Relaxed surfaces of Mg5F2O10V6 (P4/mmm)

Miller indices refer to the conventional cell with roughly a = 4.3 Å, c = 12.8 Å. A slab's termination, or an adsorbate's site, needn't be the most stable one. Unless it was free, the lattice is the bulk crystal's, which may come from another functional.

A (001) slab (2 F, 5 Mg, 10 O and 6 V atoms), relaxed in r2SCAN+U with the first 8 atoms held:
23
Lattice="4.2525 0 0 0 4.2525 0 0 0 25.4293" pbc="T T F"
V 0 0 11.538
O 2.126 0 11.512
O 0 2.126 11.506
V 2.126 2.126 11.559
O 0 0 13.712
V 2.126 0 13.719
V 0 2.126 13.706
O 2.126 2.126 13.712
Mg 0 0 7.314
F 2.126 0 7.284
F 0 2.126 7.283
O 0 0 9.286
Mg 2.126 0 9.396
Mg 0 2.126 9.395
O 2.126 2.126 9.476
V 0 0 15.885
O 2.126 0 15.908
O 0 2.126 15.906
V 2.126 2.126 15.88
Mg 2.126 0 17.988
Mg 0 2.126 17.987
O 0 0 18.058
O 2.126 2.126 18.057

A (001) slab (4 F, 10 Mg, 20 O and 12 V atoms), relaxed in r2SCAN+U:
46
Lattice="4.2525 0 0 0 8.505 0 0 0 27.4245" pbc="T T F"
F 2.126 0.057 7.257
F 0 6.445 7.329
Mg 0 8.276 7.26
O 0 0.092 9.222
Mg 2.126 0.019 9.333
Mg 0 6.239 9.278
O 2.126 2.171 9.435
Mg 0 2.202 9.478
O 0 4.219 9.458
Mg 2.126 4.258 9.461
O 2.126 6.358 9.465
O 2.126 0.009 11.461
O 0 6.385 11.504
V 2.126 6.39 11.535
V 0 8.503 11.477
O 0 2.125 11.553
V 2.126 2.132 11.559
V 0 4.261 11.587
O 2.126 4.261 11.586
O 0 8.503 13.643
V 2.126 0.009 13.672
V 0 2.132 13.733
O 2.126 2.132 13.717
V 0 6.374 13.69
O 2.126 6.383 13.708
O 0 4.256 13.78
V 2.126 4.255 13.755
V 0 0.008 15.839
O 2.126 0.008 15.849
O 0 2.134 15.923
V 2.126 2.132 15.889
V 0 4.25 15.944
O 0 6.376 15.868
V 2.126 6.391 15.868
O 2.126 4.262 15.96
Mg 0 6.453 17.946
Mg 2.126 0.007 17.969
O 2.126 2.106 17.964
O 2.126 6.423 17.989
O 0 8.469 17.968
Mg 0 1.987 18.144
Mg 2.126 4.268 18.09
O 0 4.345 18.2
F 0 2.193 20.094
Mg 0 4.024 20.163
F 2.126 4.311 20.166

A (100) slab (6 F, 15 Mg, 30 O and 18 V atoms, net moment 0.3 μB), relaxed in r2SCAN+U with the first 23 atoms held:
69
Lattice="4.2525 0 0 0 12.864 0 0 0 25.1913" pbc="T T F"
F 0 0 11.533
Mg 0 2.128 11.533
O 2.126 2.184 11.533
O 0 4.232 11.533
V 2.126 4.279 11.533
V 0 6.438 11.533
O 2.126 6.432 11.533
O 0 8.638 11.533
V 2.126 8.585 11.533
Mg 0 10.738 11.533
O 2.126 10.68 11.533
Mg 0 0 13.659
F 2.126 0 13.659
O 0 1.995 13.659
Mg 2.126 2.126 13.659
O 2.126 4.226 13.659
V 0 4.258 13.659
O 0 6.432 13.659
V 2.126 6.426 13.659
V 0 8.606 13.659
O 2.126 8.633 13.659
Mg 2.126 10.736 13.659
O 0 10.869 13.659
O 0 4.24 7.244
O 2.126 6.423 7.221
O 0 8.645 7.239
V 2.126 4.271 7.333
V 0 6.467 7.253
V 2.126 8.599 7.282
Mg 0 2.087 7.354
O 2.126 2.255 7.404
O 2.126 10.629 7.395
Mg 0 10.787 7.35
F 0 0.008 7.472
Mg 0 -0.001 9.442
Mg 2.126 2.11 9.438
V 0 4.253 9.382
O 2.126 4.263 9.407
O 0 6.426 9.362
V 2.126 6.43 9.364
V 0 8.612 9.377
O 2.126 8.6 9.39
Mg 2.126 10.748 9.428
F 2.126 0.001 9.489
O 0 2.016 9.466
O 0 10.849 9.465
F 0 -0.001 15.728
Mg 0 2.151 15.732
O 2.126 2.193 15.728
Mg 0 10.717 15.737
O 2.126 10.67 15.727
O 0 4.251 15.81
V 2.126 4.298 15.804
V 0 6.445 15.829
O 0 8.628 15.836
V 2.126 8.567 15.802
O 2.126 6.431 15.855
Mg 2.126 2.196 17.737
Mg 2.126 10.686 17.734
Mg 0 0.003 17.778
O 0 1.983 17.79
O 0 10.886 17.795
V 0 4.266 17.916
O 2.126 4.226 17.965
O 0 6.427 17.978
V 2.126 6.471 17.975
V 0 8.581 17.954
O 2.126 8.668 17.972
F 2.126 12.862 18.055

A (201) slab (10 F, 25 Mg, 50 O and 30 V atoms, net moment 1.2 μB), relaxed in r2SCAN+U with the first 42 atoms held:
115
Lattice="4.2525 0 0 0 26.0772 0 0 0 25.0493" pbc="T T F"
V 2.126 5.646 10.773
O 0 5.652 10.774
V 0 18.697 10.775
O 2.126 18.691 10.774
V 0 7.797 11.128
O 2.126 7.824 11.133
V 2.126 20.815 11.125
O 0 20.867 11.133
Mg 2.126 9.898 11.476
O 0 10.03 11.497
Mg 0 22.939 11.476
O 2.126 22.882 11.467
Mg 0 11.998 11.823
F 2.126 11.998 11.823
F 0 25.037 11.823
O 0 13.967 12.148
Mg 0 1.06 12.17
O 2.126 1.115 12.179
Mg 2.126 14.096 12.169
O 0 3.135 12.513
V 2.126 3.181 12.52
V 0 16.2 12.517
O 2.126 16.168 12.512
V 0 5.312 12.873
O 2.126 5.306 12.872
O 0 18.344 12.872
V 2.126 18.338 12.871
V 2.126 7.43 13.223
O 0 7.482 13.231
V 0 20.489 13.226
O 2.126 20.515 13.23
O 2.126 9.497 13.564
Mg 0 9.554 13.574
Mg 2.126 22.59 13.573
O 0 22.722 13.595
F 0 11.652 13.92
Mg 0 24.69 13.92
F 2.126 24.69 13.92
O 0 0.581 14.246
Mg 2.126 0.711 14.267
Mg 0 13.752 14.268
O 2.126 13.806 14.277
Mg 2.126 10.701 7.52
O 0 10.924 7.484
F 2.126 12.882 7.533
F 0 25.888 7.768
Mg 0 12.787 7.857
Mg 0 1.704 8.031
O 2.126 1.883 8.141
O 0 14.726 8.094
Mg 2.126 14.888 8.187
O 0 3.823 8.288
O 2.126 16.908 8.276
V 2.126 3.819 8.384
V 0 16.948 8.372
O 2.126 5.951 8.634
O 0 19.049 8.641
V 0 5.948 8.677
V 2.126 19.119 8.689
V 2.126 7.982 8.974
V 0 21.185 9.037
O 2.126 21.241 8.976
O 0 8.047 9.058
Mg 0 10.067 9.314
O 2.126 10.08 9.4
Mg 2.126 23.229 9.517
O 0 23.318 9.476
Mg 0 25.32 9.576
F 2.126 25.287 9.67
F 0 12.436 9.841
O 0 1.272 10.116
Mg 2.126 1.33 10.107
Mg 0 14.482 10.151
O 2.126 14.525 10.154
V 0 3.48 10.407
O 2.126 3.539 10.428
O 0 16.546 10.425
V 2.126 16.602 10.421
V 0 2.782 14.641
O 2.126 2.812 14.629
O 0 15.831 14.626
V 2.126 15.864 14.662
O 0 4.938 15.008
V 2.126 4.933 14.998
V 0 17.994 15.001
O 2.126 17.978 14.992
V 0 7.068 15.337
O 2.126 7.097 15.35
V 2.126 20.16 15.439
O 0 20.205 15.46
O 2.126 22.177 15.559
Mg 0 22.38 15.625
Mg 2.126 9.188 15.673
O 0 9.359 15.687
Mg 0 11.346 15.943
F 0 24.387 15.884
F 2.126 11.361 16.092
Mg 2.126 13.436 16.234
Mg 0 0.314 16.318
O 2.126 0.488 16.303
O 0 13.279 16.255
V 2.126 2.447 16.678
V 0 15.425 16.698
O 0 2.411 16.754
O 2.126 15.373 16.777
V 0 4.566 17.082
O 2.126 4.553 17.122
O 0 17.507 17.123
V 2.126 17.561 17.051
O 0 6.696 17.449
V 2.126 6.66 17.42
V 0 19.522 17.436
O 2.126 19.57 17.458
Mg 0 8.683 17.721
O 2.126 8.74 17.66

A (101) slab (6 F, 15 Mg, 30 O and 18 V atoms, net moment 0.5 μB), relaxed in r2SCAN+U with the first 27 atoms held:
69
Lattice="4.2525 0 0 0 13.5487 0 0 0 26.6955" pbc="T T F"
Mg 0 0.019 11.318
O 2.126 0.072 11.335
V 0 6.836 11.332
O 2.126 6.862 11.34
O 0 2.016 11.978
V 2.126 2.061 11.993
Mg 2.126 8.858 12
O 0 8.985 12.042
V 0 4.111 12.67
O 2.126 4.105 12.668
Mg 0 10.879 12.668
F 2.126 10.879 12.668
V 2.126 6.149 13.344
O 0 12.773 13.295
Mg 2.126 12.898 13.336
O 0 6.199 13.361
O 2.126 1.343 13.995
V 0 1.374 14.005
O 2.126 8.138 14.002
Mg 0 8.193 14.02
O 0 3.438 14.687
V 2.126 3.431 14.685
F 0 10.212 14.687
V 0 5.501 15.369
O 2.126 5.527 15.378
Mg 0 12.233 15.355
O 2.126 12.286 15.373
O 2.126 1.377 7.4
Mg 0 1.47 7.365
O 0 3.388 7.909
V 2.126 3.37 7.978
Mg 2.126 10.196 8.206
O 0 10.374 8.182
V 0 5.446 8.598
O 2.126 5.422 8.556
F 2.126 12.207 8.667
Mg 0 12.151 8.844
V 2.126 7.347 9.241
O 0 0.546 9.273
Mg 2.126 0.68 9.321
O 0 7.413 9.334
Mg 0 9.35 9.913
V 0 2.727 9.958
O 2.126 2.724 9.965
O 2.126 9.328 9.982
O 0 4.772 10.609
V 2.126 4.803 10.632
F 0 11.583 10.754
O 0 0.702 16.031
Mg 2.126 7.566 16.003
O 0 7.652 16.005
V 2.126 0.704 16.069
V 0 2.753 16.729
O 2.126 2.771 16.721
F 2.126 9.608 16.743
Mg 0 9.572 16.816
O 0 11.508 17.242
Mg 2.126 11.6 17.236
V 2.126 4.833 17.481
O 0 4.861 17.524
O 2.126 6.753 17.867
Mg 0 6.969 17.984
V 0 13.502 18.003
O 2.126 13.459 18.09
F 0 8.783 18.54
V 2.126 2.01 18.669
O 0 1.965 18.756
O 2.126 3.971 19.348
V 0 3.892 19.38

A (100) slab (12 F, 30 Mg, 60 O and 36 V atoms, net moment 1.2 μB), relaxed in r2SCAN+U:
138
Lattice="4.2525 0 0 0 25.7281 0 0 0 27.3175" pbc="T T F"
O 0 4.228 7.21
V 0 6.403 7.211
O 2.126 6.396 7.169
V 2.126 8.528 7.21
O 0 8.568 7.197
F 0 0.183 7.278
Mg 0 2.105 7.288
V 2.126 4.251 7.316
Mg 0 10.572 7.275
O 2.126 10.632 7.324
O 2.126 2.279 7.395
Mg 0 25.611 9.129
O 0 6.416 9.317
V 2.126 6.409 9.325
V 0 8.576 9.338
O 2.126 8.609 9.318
F 2.126 13.007 9.341
F 2.126 25.593 9.338
O 0 1.945 9.445
Mg 2.126 2.058 9.416
V 0 4.213 9.357
O 2.126 4.256 9.384
Mg 2.126 10.751 9.356
O 0 10.944 9.368
O 2.126 17.124 9.375
O 0 19.312 9.363
V 2.126 19.373 9.399
V 0 21.482 9.438
O 2.126 21.544 9.398
V 0 17.17 9.466
Mg 0 12.961 9.553
O 0 14.926 9.566
Mg 2.126 15.098 9.624
O 0 23.679 9.583
Mg 2.126 23.57 9.676
Mg 0 2.055 11.497
O 2.126 2.171 11.523
O 0 4.228 11.489
V 2.126 4.264 11.509
V 0 6.422 11.481
O 2.126 6.423 11.485
O 0 8.623 11.474
V 2.126 8.568 11.466
Mg 0 10.717 11.489
O 2.126 10.674 11.456
V 2.126 17.182 11.544
V 0 19.325 11.52
O 2.126 19.308 11.505
O 0 21.499 11.549
F 0 12.871 11.563
Mg 0 15.051 11.624
O 2.126 15.088 11.632
O 0 17.14 11.561
V 2.126 21.446 11.571
Mg 0 23.64 11.625
O 2.126 23.528 11.682
F 0 25.707 11.674
O 0 2.012 13.633
Mg 2.126 2.13 13.603
O 2.126 4.249 13.64
V 0 4.264 13.608
O 0 6.433 13.631
V 2.126 6.431 13.631
V 0 8.597 13.618
O 2.126 8.619 13.601
Mg 2.126 10.734 13.575
O 0 10.848 13.573
Mg 0 12.864 13.639
F 2.126 12.86 13.604
Mg 0 0 13.679
O 0 14.876 13.684
Mg 2.126 14.994 13.715
V 0 17.128 13.71
O 2.126 17.113 13.677
O 0 19.297 13.686
V 2.126 19.295 13.687
V 0 21.461 13.7
O 2.126 21.483 13.717
Mg 2.126 23.598 13.743
O 0 23.712 13.745
F 2.126 25.724 13.713
O 2.126 10.664 15.635
F 0 12.843 15.643
Mg 0 2.187 15.693
O 2.126 2.224 15.686
V 2.126 8.582 15.746
Mg 0 10.776 15.693
F 0 0.007 15.754
O 0 4.276 15.756
V 2.126 4.318 15.774
O 2.126 6.444 15.812
V 0 6.461 15.797
O 0 8.635 15.768
Mg 0 14.919 15.821
O 2.126 15.035 15.794
O 0 17.092 15.828
V 2.126 17.128 15.808
V 0 19.286 15.836
O 2.126 19.287 15.833
O 0 21.487 15.843
Mg 0 23.581 15.829
V 2.126 21.432 15.852
O 2.126 23.538 15.862
Mg 2.126 10.706 17.642
Mg 2.126 2.234 17.693
O 0 10.815 17.734
Mg 0 0.097 17.764
O 0 2.062 17.751
V 0 4.306 17.851
O 2.126 4.26 17.943
V 2.126 6.509 17.919
V 0 8.618 17.88
O 2.126 8.68 17.92
O 0 14.809 17.873
Mg 2.126 14.923 17.901
O 2.126 17.12 17.934
O 0 23.808 17.949
F 2.126 0.143 17.976
O 0 6.448 17.955
F 2.126 12.729 17.98
V 0 17.077 17.961
O 0 19.28 18.001
V 2.126 19.273 17.992
V 0 21.44 17.979
O 2.126 21.473 17.999
Mg 2.126 23.615 17.961
Mg 0 12.747 18.189
O 2.126 15.143 19.923
F 0 13.047 20.04
Mg 0 14.969 20.03
V 2.126 17.115 20.001
Mg 0 23.436 20.043
O 2.126 23.496 19.993
O 0 17.092 20.107
V 0 19.267 20.106
O 2.126 19.26 20.149
O 0 21.432 20.12
V 2.126 21.392 20.108
